Relaxed surfaces of Ag14Pt8F (P2/m)

Miller indices refer to the conventional cell with roughly a = 4.9 Å, b = 2.8 Å, c = 27.3 Å, beta = 90.3°. A slab's termination, or an adsorbate's site, needn't be the most stable one. Unless it was free, the lattice is the bulk crystal's, which may come from another functional.

A (001) slab with O added as an adsorbate (28 Ag, 2 F, 1 O and 16 Pt atoms), relaxed in RPBE with the first 41 atoms held:
47
Lattice="4.9622 0 0 0 5.7532 0 0 0 42.3793" pbc="T T F"
F 0.041 0 6.263
Ag 1.687 0 7.921
Ag 4.117 1.477 7.874
Ag 1.652 2.877 7.942
Ag 4.117 4.276 7.874
Pt 3.299 0 10.278
Pt 0.819 1.437 10.298
Pt 3.327 2.877 10.268
Pt 0.819 4.316 10.298
Ag 4.957 0 12.688
Ag 2.482 1.442 12.682
Ag 4.958 2.877 12.695
Ag 2.482 4.311 12.682
Ag 1.652 0 15.142
Ag 4.133 1.438 15.148
Ag 1.651 2.877 15.145
Ag 4.133 4.316 15.148
Pt 3.305 0 17.545
Pt 0.825 1.441 17.547
Pt 3.307 2.877 17.546
Pt 0.825 4.313 17.547
Ag 0 0 19.936
Ag 2.481 1.438 19.94
Ag 0 2.877 19.943
Ag 2.481 4.315 19.94
Pt 1.655 0 22.334
Pt 4.137 1.436 22.333
Pt 1.657 2.877 22.334
Pt 4.137 4.317 22.333
Ag 3.311 0 24.735
Ag 0.829 1.439 24.731
Ag 3.311 2.877 24.737
Ag 0.829 4.314 24.731
Ag 0.004 0 27.184
Ag 2.481 1.435 27.197
Ag 0.005 2.877 27.192
Ag 2.481 4.319 27.197
Pt 1.635 0 29.612
Pt 4.143 1.44 29.581
Pt 1.664 2.877 29.601
Pt 4.143 4.313 29.581
Ag 3.359 5.65 31.888
Ag 0.762 1.466 31.955
Ag 3.196 2.875 32.032
O 2.24 0.816 33.478
F 4.747 3.19 33.735
Ag 1.065 4.86 33.66

A (001) slab with O added as an adsorbate (28 Ag, 2 F, 1 O and 16 Pt atoms), relaxed in RPBE with the first 41 atoms held:
47
Lattice="4.9622 0 0 0 5.7532 0 0 0 42.3793" pbc="T T F"
F 0.041 0 6.263
Ag 1.687 0 7.921
Ag 4.117 1.477 7.874
Ag 1.652 2.877 7.942
Ag 4.117 4.276 7.874
Pt 3.299 0 10.278
Pt 0.819 1.437 10.298
Pt 3.327 2.877 10.268
Pt 0.819 4.316 10.298
Ag 4.957 0 12.688
Ag 2.482 1.442 12.682
Ag 4.958 2.877 12.695
Ag 2.482 4.311 12.682
Ag 1.652 0 15.142
Ag 4.133 1.438 15.148
Ag 1.651 2.877 15.145
Ag 4.133 4.316 15.148
Pt 3.305 0 17.545
Pt 0.825 1.441 17.547
Pt 3.307 2.877 17.546
Pt 0.825 4.313 17.547
Ag 0 0 19.936
Ag 2.481 1.438 19.94
Ag 0 2.877 19.943
Ag 2.481 4.315 19.94
Pt 1.655 0 22.334
Pt 4.137 1.436 22.333
Pt 1.657 2.877 22.334
Pt 4.137 4.317 22.333
Ag 3.311 0 24.735
Ag 0.829 1.439 24.731
Ag 3.311 2.877 24.737
Ag 0.829 4.314 24.731
Ag 0.004 0 27.184
Ag 2.481 1.435 27.197
Ag 0.005 2.877 27.192
Ag 2.481 4.319 27.197
Pt 1.635 0 29.612
Pt 4.143 1.44 29.581
Pt 1.664 2.877 29.601
Pt 4.143 4.313 29.581
Ag 3.354 0 31.968
Ag 3.236 2.877 31.955
Ag 0.817 1.431 32.06
Ag 0.817 4.322 32.06
O 1.788 0 33.373
F 4.678 2.877 33.615

A (001) slab with O2H added as an adsorbate (28 Ag, 2 F, 1 H, 2 O and 16 Pt atoms), relaxed in RPBE with the first 41 atoms held:
49
Lattice="4.9622 0 0 0 5.7532 0 0 0 42.3793" pbc="T T F"
F 0.041 0 6.263
Ag 1.687 0 7.921
Ag 4.117 1.477 7.874
Ag 1.652 2.877 7.942
Ag 4.117 4.276 7.874
Pt 3.299 0 10.278
Pt 0.819 1.437 10.298
Pt 3.327 2.877 10.268
Pt 0.819 4.316 10.298
Ag 4.957 0 12.688
Ag 2.482 1.442 12.682
Ag 4.958 2.877 12.695
Ag 2.482 4.311 12.682
Ag 1.652 0 15.142
Ag 4.133 1.438 15.148
Ag 1.651 2.877 15.145
Ag 4.133 4.316 15.148
Pt 3.305 0 17.545
Pt 0.825 1.441 17.547
Pt 3.307 2.877 17.546
Pt 0.825 4.313 17.547
Ag 0 0 19.936
Ag 2.481 1.438 19.94
Ag 0 2.877 19.943
Ag 2.481 4.315 19.94
Pt 1.655 0 22.334
Pt 4.137 1.436 22.333
Pt 1.657 2.877 22.334
Pt 4.137 4.317 22.333
Ag 3.311 0 24.735
Ag 0.829 1.439 24.731
Ag 3.311 2.877 24.737
Ag 0.829 4.314 24.731
Ag 0.004 0 27.184
Ag 2.481 1.435 27.197
Ag 0.005 2.877 27.192
Ag 2.481 4.319 27.197
Pt 1.635 0 29.612
Pt 4.143 1.44 29.581
Pt 1.664 2.877 29.601
Pt 4.143 4.313 29.581
Ag 3.275 2.873 31.92
Ag 3.289 0.013 31.954
Ag 0.832 1.458 32.042
Ag 0.862 4.312 32.001
O 0.678 0.012 33.807
F 4.345 3.065 33.81
O 4.229 5.611 34.165
H 4.2 4.607 34.287

A (001) slab with O2H added as an adsorbate (28 Ag, 2 F, 1 H, 2 O and 16 Pt atoms), relaxed in RPBE with the first 41 atoms held:
49
Lattice="4.9622 0 0 0 5.7532 0 0 0 42.3793" pbc="T T F"
F 0.041 0 6.263
Ag 1.687 0 7.921
Ag 4.117 1.477 7.874
Ag 1.652 2.877 7.942
Ag 4.117 4.276 7.874
Pt 3.299 0 10.278
Pt 0.819 1.437 10.298
Pt 3.327 2.877 10.268
Pt 0.819 4.316 10.298
Ag 4.957 0 12.688
Ag 2.482 1.442 12.682
Ag 4.958 2.877 12.695
Ag 2.482 4.311 12.682
Ag 1.652 0 15.142
Ag 4.133 1.438 15.148
Ag 1.651 2.877 15.145
Ag 4.133 4.316 15.148
Pt 3.305 0 17.545
Pt 0.825 1.441 17.547
Pt 3.307 2.877 17.546
Pt 0.825 4.313 17.547
Ag 0 0 19.936
Ag 2.481 1.438 19.94
Ag 0 2.877 19.943
Ag 2.481 4.315 19.94
Pt 1.655 0 22.334
Pt 4.137 1.436 22.333
Pt 1.657 2.877 22.334
Pt 4.137 4.317 22.333
Ag 3.311 0 24.735
Ag 0.829 1.439 24.731
Ag 3.311 2.877 24.737
Ag 0.829 4.314 24.731
Ag 0.004 0 27.184
Ag 2.481 1.435 27.197
Ag 0.005 2.877 27.192
Ag 2.481 4.319 27.197
Pt 1.635 0 29.612
Pt 4.143 1.44 29.581
Pt 1.664 2.877 29.601
Pt 4.143 4.313 29.581
Ag 0.855 1.423 31.951
Ag 3.335 2.867 32.026
Ag 0.897 4.353 31.981
Ag 3.374 5.713 31.959
F 0.337 2.949 33.699
O 2.93 1.145 33.8
H 4.428 1.855 34.708
O 3.817 1.088 34.902

A (001) slab (28 Ag, 2 F and 16 Pt atoms), relaxed in RPBE with the first 41 atoms held:
46
Lattice="4.9622 0 0 0 5.7532 0 0 0 42.3793" pbc="T T F"
F 0.041 0 6.263
Ag 1.687 0 7.921
Ag 4.117 1.477 7.874
Ag 1.652 2.877 7.942
Ag 4.117 4.276 7.874
Pt 3.299 0 10.278
Pt 0.819 1.437 10.298
Pt 3.327 2.877 10.268
Pt 0.819 4.316 10.298
Ag 4.957 0 12.688
Ag 2.482 1.442 12.682
Ag 4.958 2.877 12.695
Ag 2.482 4.311 12.682
Ag 1.652 0 15.142
Ag 4.133 1.438 15.148
Ag 1.651 2.877 15.145
Ag 4.133 4.316 15.148
Pt 3.305 0 17.545
Pt 0.825 1.441 17.547
Pt 3.307 2.877 17.546
Pt 0.825 4.313 17.547
Ag 0 0 19.936
Ag 2.481 1.438 19.94
Ag 0 2.877 19.943
Ag 2.481 4.315 19.94
Pt 1.655 0 22.334
Pt 4.137 1.436 22.333
Pt 1.657 2.877 22.334
Pt 4.137 4.317 22.333
Ag 3.311 0 24.735
Ag 0.829 1.439 24.731
Ag 3.311 2.877 24.737
Ag 0.829 4.314 24.731
Ag 0.004 0 27.184
Ag 2.481 1.435 27.197
Ag 0.005 2.877 27.192
Ag 2.481 4.319 27.197
Pt 1.635 0 29.612
Pt 4.143 1.44 29.581
Pt 1.664 2.877 29.601
Pt 4.143 4.313 29.581
Ag 3.322 0.001 31.939
Ag 0.855 1.399 32.009
Ag 3.284 2.878 31.96
Ag 0.855 4.357 32.008
F 4.944 2.88 33.619
